Relaxed structures: C2/m Nb6C5(021) on F-43m ZnSe(110)

3 cells of Nb6C5(021) on 5 of ZnSe(110), with [1-12] along [1-1-2]; the film is strained by +0.2% and −2.3% in the plane and +0.7% along its normal. The learned potential PET-MAD placed the film on the substrate, for up to three pairs of terminations. DFT then relaxed up to 6 Å on each side of the interface, with the rest of the substrate held and the rest of the film rigid, and the same atoms of each slab alone.

The interface (60 C, 72 Nb, 50 Se and 50 Zn atoms), relaxed in r2SCAN+rVV10:
232
Lattice="3.9914 5.6447 0 -11.9743 11.2894 0 0 0 48" pbc="T T F"
Se -3.995 4.357 7.446
Se -0.003 4.356 7.446
Se -7.986 10.001 7.446
Se -3.995 10.001 7.446
Se -7.986 15.646 7.446
Zn -2 3.236 8.079
Zn 1.991 3.236 8.079
Zn -5.992 8.88 8.079
Zn -2 8.881 8.079
Zn -5.992 14.525 8.079
Zn -3.991 5.633 9.515
Zn 0.001 5.633 9.515
Zn -7.982 11.277 9.515
Zn -3.991 11.277 9.515
Zn -7.982 16.922 9.515
Se -5.988 7.052 9.616
Se -1.996 7.052 9.616
Se 1.995 7.052 9.616
Se -9.979 12.697 9.616
Se -5.988 12.697 9.616
Zn -1.994 2.833 11.614
Zn 1.997 2.833 11.614
Se -3.991 4.252 11.571
Se 0.001 4.252 11.571
Zn -5.986 8.478 11.614
Zn -1.994 8.478 11.614
Se -7.982 9.897 11.571
Se -3.991 9.897 11.571
Zn -5.986 14.122 11.614
Se -7.982 15.541 11.571
Zn 0 0 13.584
Zn -3.991 5.645 13.584
Zn 0 5.645 13.584
Se -5.987 7.056 13.584
Se -1.996 7.056 13.584
Se 1.996 7.056 13.584
Zn -7.983 11.289 13.584
Zn -3.991 11.289 13.584
Se -9.979 12.701 13.584
Se -5.987 12.701 13.584
Zn -1.996 2.822 15.58
Zn 1.996 2.822 15.58
Se -3.991 4.234 15.58
Se 0 4.234 15.58
Zn -5.987 8.467 15.58
Zn -1.996 8.467 15.58
Se -7.983 9.878 15.58
Se -3.991 9.878 15.58
Zn -5.987 14.112 15.58
Se -7.983 15.523 15.58
Zn 0 0 17.576
Zn -3.991 5.645 17.576
Zn 0 5.645 17.576
Se -5.987 7.056 17.576
Se -1.996 7.056 17.576
Se 1.996 7.056 17.576
Zn -7.983 11.289 17.576
Zn -3.991 11.289 17.576
Se -9.979 12.701 17.576
Se -5.987 12.701 17.576
Zn -1.996 2.822 19.571
Zn 1.996 2.822 19.571
Se -3.991 4.234 19.571
Se 0 4.234 19.571
Zn -5.987 8.467 19.571
Zn -1.996 8.467 19.571
Se -7.983 9.878 19.571
Se -3.991 9.878 19.571
Zn -5.987 14.112 19.571
Se -7.983 15.523 19.571
Zn 0.073 5.647 21.546
Zn -3.96 5.709 21.538
Se -5.999 7.038 21.516
Se -1.922 7.036 21.505
Zn -4.042 11.354 21.498
Se -6.061 12.691 21.522
Se 2.049 7.078 21.603
Zn -8.054 11.258 21.612
Se -10.053 12.671 21.649
Zn -8.006 16.835 21.621
Zn -1.935 8.618 23.326
Se -3.995 9.843 23.348
Zn -1.94 2.96 23.51
Zn -6.011 8.491 23.458
Zn -5.884 14.049 23.522
Se -3.921 4.359 23.567
Se 0.08 4.355 23.622
Se -8.063 15.281 23.583
Se -7.991 9.914 23.686
Zn -10.092 13.925 23.792
Zn 3.669 5.721 25.159
Zn -0.178 6.12 25.335
Se -5.677 12.395 25.326
Se -6.08 7.077 25.484
Se -2.039 7.583 25.455
Zn -3.796 10.84 25.567
Se -1.89 1.814 25.734
Se -10.313 12.417 25.787
Zn -3.971 5.096 25.936
Zn -8.188 8.737 26.047
C -3.735 9.541 27.077
C 0.132 5.575 27.188
C -7.753 13.331 27.203
Nb -4.332 7.621 27.332
Nb -0.441 3.718 27.421
Nb -8.382 11.484 27.362
Nb 2.11 5.297 28.039
Nb -1.791 8.986 27.972
Nb -5.829 12.837 27.999
C 1.457 3.333 28.206
C -6.513 10.87 28.193
C -2.524 7.047 28.264
Nb -3.175 4.981 28.634
Nb -7.145 8.794 28.617
Nb -11.091 12.524 28.618
C 0.134 8.525 28.721
C -3.859 12.353 28.733
C -7.848 16.142 28.683
Nb -0.542 6.433 28.933
Nb -4.482 10.25 28.851
Nb -8.473 14.055 28.911
C -1.253 4.356 29.317
C -5.229 8.182 29.265
C -9.2 11.954 29.315
Nb -2.068 2.34 29.74
Nb -6.031 6.124 29.71
Nb -10.019 9.893 29.725
C 1.389 5.876 29.922
C -2.607 9.676 29.906
C -6.602 13.459 29.945
Nb 0.596 3.858 30.242
Nb -3.402 7.662 30.211
Nb -7.376 11.43 30.216
C 0.048 1.744 30.544
C -3.941 5.507 30.534
C -7.927 9.294 30.517
Nb 3.371 5.413 30.802
Nb -0.642 9.154 30.809
Nb -4.62 12.944 30.81
Nb -5.959 8.651 31.442
Nb -9.948 12.419 31.448
Nb -1.972 4.868 31.455
C -2.655 2.873 31.701
C -6.635 6.647 31.681
C -10.624 10.414 31.686
Nb 0.763 6.401 32.025
Nb -3.224 10.175 32.021
Nb -7.211 13.946 32.04
C -0.015 4.376 32.297
C -4.005 8.145 32.294
C -7.993 11.913 32.296
Nb -0.623 2.3 32.497
Nb -4.618 6.07 32.489
Nb -8.598 9.841 32.481
C 2.626 5.873 32.865
C -1.365 9.636 32.865
C -5.356 13.399 32.865
Nb 1.887 3.8 33.241
Nb -2.104 7.563 33.241
Nb -6.096 11.326 33.241
C -2.723 5.482 33.46
C -6.714 9.245 33.46
C -10.706 13.008 33.46
Nb -3.493 3.447 33.692
Nb -7.485 7.21 33.692
Nb -11.476 10.973 33.692
C -0.076 6.982 34.036
C -4.067 10.745 34.036
C -8.059 14.508 34.036
Nb -0.749 4.983 34.277
Nb -4.74 8.746 34.277
Nb -8.732 12.509 34.277
Nb 1.879 6.34 34.962
Nb -2.113 10.104 34.962
Nb -6.104 13.867 34.962
C 1.205 4.342 35.203
C -2.786 8.106 35.203
C -6.778 11.869 35.203
Nb 0.62 2.228 35.557
Nb -3.371 5.991 35.557
Nb -7.362 9.754 35.557
C -0.135 0.181 35.777
C -4.126 3.944 35.777
C -8.118 7.707 35.777
Nb -0.763 7.504 36.006
Nb -4.754 11.267 36.006
Nb -8.746 15.03 36.006
C -1.494 5.431 36.372
C -5.486 9.194 36.372
C -9.477 12.957 36.372
Nb -2.247 3.381 36.748
Nb -6.239 7.145 36.748
Nb -10.23 10.908 36.748
C 1.133 6.934 36.986
C -2.859 10.697 36.986
C -6.85 14.46 36.986
Nb 0.397 4.856 37.163
Nb -3.595 8.619 37.163
Nb -7.586 12.382 37.163
C -0.209 2.756 37.544
C -4.201 6.52 37.544
C -8.192 10.283 37.544
Nb 3.116 6.379 37.772
Nb -0.875 10.142 37.772
Nb -4.867 13.905 37.772
Nb -2.16 5.92 38.469
Nb -6.152 9.683 38.469
Nb -10.143 13.446 38.469
C -2.936 3.909 38.766
C -6.927 7.672 38.766
C -10.919 11.435 38.766
Nb 0.517 7.36 38.982
Nb -3.474 11.123 38.982
Nb -7.465 14.887 38.982
Nb -0.899 3.277 39.431
C -0.22 5.358 39.358
Nb -4.891 7.041 39.431
C -4.212 9.121 39.358
Nb -8.882 10.804 39.431
C -8.203 12.885 39.358
Nb 1.62 4.741 39.995
C 2.347 6.851 39.971
Nb -2.372 8.504 39.995
C -1.645 10.614 39.971
Nb -6.363 12.267 39.995
C -5.636 14.377 39.971
C 0.916 2.74 40.443
C -3.075 6.503 40.443
C -7.067 10.266 40.443
Nb 0.252 0.823 40.585
Nb -3.739 4.586 40.585
Nb -7.73 8.349 40.585

The strained slab of C2/m Nb6C5(021) alone (60 C and 72 Nb atoms), relaxed in r2SCAN+rVV10:
132
Lattice="3.9914 5.6447 0 -11.9743 11.2894 0 0 0 26.88" pbc="T T F"
C 0.254 5.621 6.69
C -3.737 9.384 6.69
C -7.729 13.147 6.69
Nb -0.408 3.812 7.057
Nb -4.399 7.576 7.057
Nb -8.391 11.339 7.057
C 1.432 3.265 7.737
Nb 2.119 5.259 7.651
C -2.56 7.028 7.737
Nb -1.872 9.022 7.651
C -6.551 10.791 7.737
Nb -5.863 12.785 7.651
C 0.139 8.573 8.234
C -3.852 12.336 8.234
C -7.844 16.099 8.234
Nb 0.821 1.21 8.293
Nb -3.17 4.973 8.293
Nb -7.162 8.737 8.293
Nb -0.513 6.468 8.419
Nb -4.505 10.231 8.419
Nb -8.496 13.994 8.419
C -1.233 4.397 8.925
C -5.225 8.16 8.925
C -9.216 11.923 8.925
Nb -2.064 2.337 9.319
Nb -6.055 6.1 9.319
Nb -10.047 9.863 9.319
C 1.36 5.892 9.513
C -2.631 9.655 9.513
C -6.623 13.418 9.513
Nb 0.6 3.866 9.835
Nb -3.391 7.629 9.835
Nb -7.382 11.393 9.835
C 0.034 1.724 10.147
C -3.958 5.487 10.147
C -7.949 9.251 10.147
Nb 3.34 5.353 10.417
Nb -0.651 9.116 10.417
Nb -4.643 12.879 10.417
Nb -1.983 4.86 11.052
Nb -5.975 8.623 11.052
Nb -9.966 12.386 11.052
C -2.663 2.856 11.295
C -6.654 6.619 11.295
C -10.646 10.382 11.295
Nb 0.753 6.389 11.619
Nb -3.239 10.152 11.619
Nb -7.23 13.915 11.619
C -0.026 4.36 11.887
C -4.018 8.123 11.887
C -8.009 11.886 11.887
Nb -0.634 2.28 12.097
Nb -4.626 6.043 12.097
Nb -8.617 9.806 12.097
C 2.617 5.849 12.466
C -1.375 9.612 12.466
C -5.366 13.375 12.466
Nb 1.877 3.775 12.842
Nb -2.114 7.538 12.842
Nb -6.105 11.302 12.842
C -2.733 5.457 13.061
C -6.724 9.22 13.061
C -10.715 12.983 13.061
Nb -3.503 3.422 13.293
Nb -7.494 7.185 13.293
Nb -11.486 10.948 13.293
C -0.086 6.957 13.637
C -4.077 10.721 13.637
C -8.068 14.484 13.637
Nb -0.758 4.958 13.878
Nb -4.75 8.721 13.878
Nb -8.741 12.484 13.878
Nb 1.869 6.316 14.563
Nb -2.123 10.079 14.563
Nb -6.114 13.842 14.563
C 1.195 4.318 14.804
C -2.796 8.081 14.804
C -6.787 11.844 14.804
Nb 0.611 2.203 15.158
Nb -3.381 5.966 15.158
Nb -7.372 9.729 15.158
C -0.145 0.157 15.377
C -4.136 3.92 15.377
C -8.127 7.683 15.377
Nb -0.772 7.479 15.607
Nb -4.764 11.242 15.607
Nb -8.755 15.005 15.607
C -1.504 5.406 15.973
C -5.495 9.169 15.973
C -9.487 12.932 15.973
Nb -2.257 3.357 16.349
Nb -6.248 7.12 16.349
Nb -10.24 10.883 16.349
C 1.123 6.91 16.587
C -2.869 10.673 16.587
C -6.86 14.436 16.587
Nb 0.387 4.831 16.764
Nb -3.604 8.594 16.764
Nb -7.596 12.357 16.764
C -0.219 2.732 17.145
C -4.21 6.495 17.145
C -8.202 10.258 17.145
Nb 3.106 6.354 17.373
Nb -0.885 10.117 17.373
Nb -4.877 13.88 17.373
Nb -2.17 5.895 18.07
Nb -6.161 9.658 18.07
Nb -10.153 13.422 18.07
C -2.946 3.884 18.366
C -6.937 7.647 18.366
C -10.928 11.411 18.366
Nb 0.508 7.336 18.582
Nb -3.484 11.099 18.582
Nb -7.475 14.862 18.582
Nb -0.909 3.253 19.032
C -0.23 5.334 18.958
Nb -4.901 7.016 19.032
C -4.221 9.097 18.958
Nb -8.892 10.779 19.032
C -8.213 12.86 18.958
Nb 1.61 4.716 19.596
C 2.337 6.827 19.572
Nb -2.381 8.479 19.596
C -1.654 10.59 19.572
Nb -6.373 12.242 19.596
C -5.646 14.353 19.572
C 0.906 2.715 20.044
C -3.085 6.478 20.044
C -7.077 10.241 20.044
Nb 0.243 0.798 20.186
Nb -3.749 4.561 20.186
Nb -7.74 8.324 20.186
